Relaxed structures from a DFT study of SiHOC(CF3)(CHC(CF3)(O)) adsorbed on Cu(111)

They can include metastable forms and reference structures, such as a clean host or a free molecule. Learned potentials proposed many of the starting structures, and made any amorphous part.

A slab (C5Cu100F6H2O2Si), relaxed in rev-vdW-DF2 with the first 50 atoms held:
116
Lattice="12.7551 0 0 -6.3776 11.0463 0 0 0 25" pbc="T T F"
Cu 1.275 0.736 6
Cu 3.826 0.736 6
Cu 6.378 0.736 6
Cu 8.929 0.736 6
Cu 11.48 0.736 6
Cu 0 2.946 6
Cu 2.551 2.946 6
Cu 5.102 2.946 6
Cu 7.653 2.946 6
Cu 10.204 2.946 6
Cu -1.276 5.155 6
Cu 1.275 5.155 6
Cu 3.826 5.155 6
Cu 6.378 5.155 6
Cu 8.929 5.155 6
Cu -2.551 7.364 6
Cu 0 7.364 6
Cu 2.551 7.364 6
Cu 5.102 7.364 6
Cu 7.653 7.364 6
Cu -3.827 9.573 6
Cu -1.276 9.573 6
Cu 1.275 9.573 6
Cu 3.826 9.573 6
Cu 6.378 9.573 6
Cu 0 0 8.083
Cu 2.551 0 8.083
Cu 5.102 0 8.083
Cu 7.653 0 8.083
Cu 10.204 0 8.083
Cu -1.276 2.209 8.083
Cu 1.276 2.209 8.083
Cu 3.826 2.209 8.083
Cu 6.378 2.209 8.083
Cu 8.929 2.209 8.083
Cu -2.551 4.418 8.083
Cu 0 4.418 8.083
Cu 2.551 4.418 8.083
Cu 5.102 4.418 8.083
Cu 7.653 4.418 8.083
Cu -3.827 6.628 8.083
Cu -1.276 6.628 8.083
Cu 1.275 6.628 8.083
Cu 3.826 6.628 8.083
Cu 6.378 6.628 8.083
Cu -5.102 8.837 8.083
Cu -2.551 8.837 8.083
Cu 0 8.837 8.083
Cu 2.551 8.837 8.083
Cu 5.102 8.837 8.083
Cu -0.008 1.476 10.137
Cu 2.539 1.48 10.145
Cu 10.203 1.472 10.137
Cu 3.823 3.687 10.146
Cu 6.369 3.683 10.147
Cu 8.921 3.68 10.142
Cu 5.093 5.897 10.145
Cu 7.649 5.899 10.142
Cu 1.263 8.093 10.143
Cu 3.83 8.105 10.134
Cu 6.38 8.108 10.144
Cu -5.103 10.307 10.149
Cu -2.559 10.315 10.128
Cu 0.004 10.316 10.105
Cu 2.54 10.305 10.149
Cu 5.097 10.312 10.143
Cu 5.095 1.473 10.153
Cu 7.644 1.467 10.155
Cu -1.292 3.709 10.171
Cu 1.261 3.711 10.17
Cu -2.55 5.911 10.206
Cu -0.029 5.897 10.23
Cu 2.524 5.89 10.171
Cu -3.806 8.096 10.178
Cu -1.28 8.084 10.193
Cu -1.303 9.675 12.149
Cu 1.26 0.739 12.203
Cu 8.913 0.729 12.203
Cu 11.465 0.727 12.205
Cu 3.801 0.767 12.217
Cu 6.363 0.76 12.23
Cu -0.024 2.912 12.171
Cu 2.549 2.949 12.193
Cu 7.625 2.935 12.213
Cu 10.157 2.897 12.196
Cu 5.088 2.955 12.215
Cu 8.853 5.124 12.183
Cu 3.832 5.161 12.21
Cu 6.349 5.152 12.205
Cu 2.614 7.397 12.187
Cu 5.108 7.373 12.208
Cu 7.626 7.367 12.187
Cu -3.846 9.602 12.215
Cu 1.288 9.585 12.222
Cu 3.83 9.586 12.212
Cu 6.367 9.582 12.207
Cu -1.39 5.075 12.325
Cu 1.295 5.154 12.284
Cu 0.082 7.421 12.288
Cu -2.576 7.41 12.368
O 0.454 6.043 14.002
Si -0.234 9.147 14.078
C -0.61 5.383 14.428
C -2.257 7.32 14.42
C -1.913 5.896 14.506
F 0.741 3.422 14.83
H -2.678 5.22 14.897
F 8.191 6.853 14.886
O -1.246 8.162 14.953
F -3.894 8.936 15.089
C -3.505 7.645 15.234
H 0.534 9.761 15.205
F -1.384 3.291 15.341
C -0.325 4.137 15.275
F -0.031 4.519 16.541
F -3.307 7.447 16.561

A slab (C5Cu100F6H2O2Si), relaxed in rev-vdW-DF2 with the first 50 atoms held:
116
Lattice="12.7551 0 0 -6.3776 11.0463 0 0 0 25" pbc="T T F"
Cu 1.275 0.736 6
Cu 3.826 0.736 6
Cu 6.378 0.736 6
Cu 8.929 0.736 6
Cu 11.48 0.736 6
Cu 0 2.946 6
Cu 2.551 2.946 6
Cu 5.102 2.946 6
Cu 7.653 2.946 6
Cu 10.204 2.946 6
Cu -1.276 5.155 6
Cu 1.275 5.155 6
Cu 3.826 5.155 6
Cu 6.378 5.155 6
Cu 8.929 5.155 6
Cu -2.551 7.364 6
Cu 0 7.364 6
Cu 2.551 7.364 6
Cu 5.102 7.364 6
Cu 7.653 7.364 6
Cu -3.827 9.573 6
Cu -1.276 9.573 6
Cu 1.275 9.573 6
Cu 3.826 9.573 6
Cu 6.378 9.573 6
Cu 0 0 8.083
Cu 2.551 0 8.083
Cu 5.102 0 8.083
Cu 7.653 0 8.083
Cu 10.204 0 8.083
Cu -1.276 2.209 8.083
Cu 1.276 2.209 8.083
Cu 3.826 2.209 8.083
Cu 6.378 2.209 8.083
Cu 8.929 2.209 8.083
Cu -2.551 4.418 8.083
Cu 0 4.418 8.083
Cu 2.551 4.418 8.083
Cu 5.102 4.418 8.083
Cu 7.653 4.418 8.083
Cu -3.827 6.628 8.083
Cu -1.276 6.628 8.083
Cu 1.275 6.628 8.083
Cu 3.826 6.628 8.083
Cu 6.378 6.628 8.083
Cu -5.102 8.837 8.083
Cu -2.551 8.837 8.083
Cu 0 8.837 8.083
Cu 2.551 8.837 8.083
Cu 5.102 8.837 8.083
Cu 5.096 1.476 10.126
Cu 7.648 1.476 10.149
Cu 10.206 1.474 10.147
Cu 1.272 3.68 10.146
Cu 3.825 3.681 10.119
Cu 6.368 3.676 10.145
Cu 8.919 3.684 10.137
Cu -2.558 5.891 10.145
Cu 2.546 5.892 10.148
Cu 5.098 5.891 10.144
Cu -1.281 8.108 10.147
Cu 3.82 8.104 10.143
Cu -0.005 10.317 10.145
Cu 2.54 10.317 10.143
Cu 0.024 1.458 10.208
Cu 2.523 1.458 10.188
Cu -1.276 3.676 10.152
Cu -0.005 5.894 10.151
Cu 7.648 5.908 10.165
Cu -3.838 8.111 10.161
Cu 1.27 8.105 10.152
Cu 6.387 8.113 10.164
Cu -5.106 10.333 10.2
Cu -2.561 10.321 10.165
Cu 5.106 10.309 10.161
Cu 3.88 0.749 12.233
Cu 6.386 0.739 12.22
Cu 8.908 0.743 12.211
Cu 11.431 0.755 12.21
Cu 7.643 2.946 12.209
Cu -0.014 2.976 12.207
Cu 2.547 3.018 12.189
Cu 5.1 2.951 12.211
Cu 10.182 2.952 12.197
Cu 6.354 5.129 12.203
Cu 8.932 5.132 12.209
Cu -1.283 5.16 12.213
Cu 1.262 5.178 12.214
Cu 3.813 5.167 12.217
Cu -2.523 7.346 12.186
Cu 5.056 7.346 12.18
Cu 7.639 7.259 12.241
Cu -0.002 7.37 12.218
Cu 2.531 7.369 12.214
Cu -3.742 9.628 12.205
Cu -1.249 9.574 12.218
Cu 1.266 9.578 12.217
Cu 3.776 9.573 12.202
Cu 6.266 9.617 12.219
Cu 1.244 0.758 12.545
O -5.11 8.875 13.537
Si 3.549 2.141 14.087
C 1.287 0.708 14.635
F -0.045 2.718 14.814
C -4.963 9.199 14.841
F 11.666 0.785 14.931
O 2.417 1.498 15.104
H 4.49 2.732 15.091
C 0.077 1.423 15.243
F -3.637 7.298 15.331
C -4.953 10.44 15.35
F 6.955 7.106 15.566
C 7.994 7.975 15.709
H -4.789 10.525 16.428
F 0.124 1.495 16.596
F -4.641 8.261 17.017

A slab (C5Cu100F6H2O2Si), relaxed in rev-vdW-DF2 with the first 50 atoms held:
116
Lattice="12.7551 0 0 -6.3776 11.0463 0 0 0 25" pbc="T T F"
Cu 1.275 0.736 6
Cu 3.826 0.736 6
Cu 6.378 0.736 6
Cu 8.929 0.736 6
Cu 11.48 0.736 6
Cu 0 2.946 6
Cu 2.551 2.946 6
Cu 5.102 2.946 6
Cu 7.653 2.946 6
Cu 10.204 2.946 6
Cu -1.276 5.155 6
Cu 1.275 5.155 6
Cu 3.826 5.155 6
Cu 6.378 5.155 6
Cu 8.929 5.155 6
Cu -2.551 7.364 6
Cu 0 7.364 6
Cu 2.551 7.364 6
Cu 5.102 7.364 6
Cu 7.653 7.364 6
Cu -3.827 9.573 6
Cu -1.276 9.573 6
Cu 1.275 9.573 6
Cu 3.826 9.573 6
Cu 6.378 9.573 6
Cu 0 0 8.083
Cu 2.551 0 8.083
Cu 5.102 0 8.083
Cu 7.653 0 8.083
Cu 10.204 0 8.083
Cu -1.276 2.209 8.083
Cu 1.276 2.209 8.083
Cu 3.826 2.209 8.083
Cu 6.378 2.209 8.083
Cu 8.929 2.209 8.083
Cu -2.551 4.418 8.083
Cu 0 4.418 8.083
Cu 2.551 4.418 8.083
Cu 5.102 4.418 8.083
Cu 7.653 4.418 8.083
Cu -3.827 6.628 8.083
Cu -1.276 6.628 8.083
Cu 1.275 6.628 8.083
Cu 3.826 6.628 8.083
Cu 6.378 6.628 8.083
Cu -5.102 8.837 8.083
Cu -2.551 8.837 8.083
Cu 0 8.837 8.083
Cu 2.551 8.837 8.083
Cu 5.102 8.837 8.083
Cu -0.008 1.473 10.128
Cu 2.551 1.47 10.111
Cu 7.639 1.481 10.146
Cu 10.189 1.48 10.144
Cu -1.285 3.679 10.146
Cu 6.373 3.687 10.147
Cu 8.914 3.689 10.143
Cu -2.561 5.891 10.143
Cu -0.003 5.888 10.145
Cu 2.547 5.893 10.144
Cu 5.1 5.89 10.137
Cu -1.283 8.108 10.14
Cu 1.273 8.108 10.141
Cu 3.829 8.11 10.143
Cu -0.008 10.319 10.145
Cu 2.548 10.322 10.143
Cu 5.081 1.466 10.158
Cu 1.272 3.672 10.157
Cu 3.819 3.672 10.154
Cu 7.648 5.929 10.188
Cu -3.843 8.104 10.192
Cu 6.397 8.116 10.21
Cu -5.095 10.29 10.207
Cu -2.577 10.311 10.172
Cu 5.111 10.312 10.164
Cu 1.225 0.797 12.162
Cu 6.369 0.752 12.215
Cu 8.905 0.753 12.21
Cu 11.436 0.797 12.197
Cu -0.022 2.966 12.221
Cu 2.543 2.962 12.228
Cu 5.1 2.955 12.218
Cu 7.638 2.954 12.213
Cu 10.179 2.962 12.216
Cu -1.272 5.141 12.202
Cu 3.81 5.146 12.202
Cu 8.925 5.141 12.207
Cu 1.271 5.156 12.211
Cu 6.363 5.151 12.21
Cu -2.505 7.315 12.173
Cu 5.062 7.334 12.163
Cu 0.022 7.358 12.19
Cu 2.536 7.364 12.197
Cu -1.238 9.583 12.189
Cu 1.271 9.584 12.207
Cu 3.778 9.587 12.193
Cu 3.828 0.766 12.267
Cu 6.322 9.655 12.266
Cu 7.648 7.341 12.394
Cu -3.734 9.498 12.35
Si 2.397 0.753 14.118
O 5.946 9.352 14.233
C -3.806 9.116 14.397
C 7.936 8.046 14.559
C 6.558 8.31 14.656
F -2.088 7.468 14.768
F -1.501 9.577 14.943
H 8.283 7.112 15.007
F 4.435 7.249 15.029
O -4.161 10.37 14.966
C -2.528 8.71 15.137
H 2.317 1.735 15.244
F 6.215 6.069 15.503
C 5.708 7.327 15.488
F -2.734 8.655 16.474
F 5.646 7.757 16.769

A slab (C5Cu100F6H2O2Si), relaxed in rev-vdW-DF2 with the first 50 atoms held:
116
Lattice="12.7551 0 0 -6.3776 11.0463 0 0 0 25" pbc="T T F"
Cu 1.275 0.736 6
Cu 3.826 0.736 6
Cu 6.378 0.736 6
Cu 8.929 0.736 6
Cu 11.48 0.736 6
Cu 0 2.946 6
Cu 2.551 2.946 6
Cu 5.102 2.946 6
Cu 7.653 2.946 6
Cu 10.204 2.946 6
Cu -1.276 5.155 6
Cu 1.275 5.155 6
Cu 3.826 5.155 6
Cu 6.378 5.155 6
Cu 8.929 5.155 6
Cu -2.551 7.364 6
Cu 0 7.364 6
Cu 2.551 7.364 6
Cu 5.102 7.364 6
Cu 7.653 7.364 6
Cu -3.827 9.573 6
Cu -1.276 9.573 6
Cu 1.275 9.573 6
Cu 3.826 9.573 6
Cu 6.378 9.573 6
Cu 0 0 8.083
Cu 2.551 0 8.083
Cu 5.102 0 8.083
Cu 7.653 0 8.083
Cu 10.204 0 8.083
Cu -1.276 2.209 8.083
Cu 1.276 2.209 8.083
Cu 3.826 2.209 8.083
Cu 6.378 2.209 8.083
Cu 8.929 2.209 8.083
Cu -2.551 4.418 8.083
Cu 0 4.418 8.083
Cu 2.551 4.418 8.083
Cu 5.102 4.418 8.083
Cu 7.653 4.418 8.083
Cu -3.827 6.628 8.083
Cu -1.276 6.628 8.083
Cu 1.275 6.628 8.083
Cu 3.826 6.628 8.083
Cu 6.378 6.628 8.083
Cu -5.102 8.837 8.083
Cu -2.551 8.837 8.083
Cu 0 8.837 8.083
Cu 2.551 8.837 8.083
Cu 5.102 8.837 8.083
Cu -0.005 1.473 10.134
Cu 2.548 1.469 10.106
Cu 5.093 1.475 10.144
Cu 7.65 1.476 10.144
Cu 10.198 1.476 10.147
Cu -1.282 3.682 10.142
Cu 8.925 3.682 10.141
Cu 2.551 5.891 10.145
Cu 5.098 5.891 10.143
Cu 7.649 5.899 10.147
Cu 3.82 8.107 10.141
Cu 6.38 8.11 10.146
Cu 2.546 10.316 10.139
Cu 1.271 3.674 10.15
Cu 3.82 3.674 10.157
Cu 6.375 3.679 10.15
Cu -2.564 5.911 10.16
Cu -0.009 5.905 10.164
Cu -3.824 8.132 10.205
Cu -1.285 8.106 10.165
Cu 1.259 8.1 10.165
Cu -5.078 10.303 10.204
Cu -2.579 10.305 10.211
Cu -0.02 10.311 10.157
Cu 5.107 10.316 10.151
Cu 8.924 0.748 12.212
Cu 11.459 0.748 12.21
Cu 1.221 0.788 12.194
Cu 3.844 0.795 12.228
Cu 6.386 0.767 12.209
Cu 7.646 2.949 12.211
Cu 10.186 2.942 12.215
Cu -0.026 2.955 12.225
Cu 2.543 2.963 12.219
Cu 5.109 2.964 12.225
Cu -1.289 5.117 12.19
Cu 1.28 5.143 12.205
Cu 8.903 5.129 12.2
Cu 3.821 5.157 12.21
Cu 6.362 5.151 12.204
Cu -2.621 7.304 12.231
Cu 0.064 7.33 12.247
Cu 7.614 7.348 12.199
Cu 2.568 7.364 12.207
Cu 5.082 7.357 12.191
Cu 1.305 9.601 12.193
Cu 3.815 9.581 12.201
Cu 6.345 9.579 12.199
Cu -1.257 9.653 12.217
Cu -3.865 9.566 12.553
O -1.342 8.112 13.596
Si 2.5 1.227 14.092
C -3.831 9.597 14.644
F 6.514 9.448 14.787
F 7.666 7.578 14.92
C -1.561 8.427 14.889
H 2.485 2.34 15.094
O -3.955 10.972 15.105
C -5.064 8.907 15.234
F 0.745 8.641 15.387
C -2.634 9.065 15.379
F -0.165 6.674 15.655
C -0.403 8.008 15.772
H -2.634 9.274 16.452
F -5.124 8.982 16.586
F -0.598 8.279 17.075
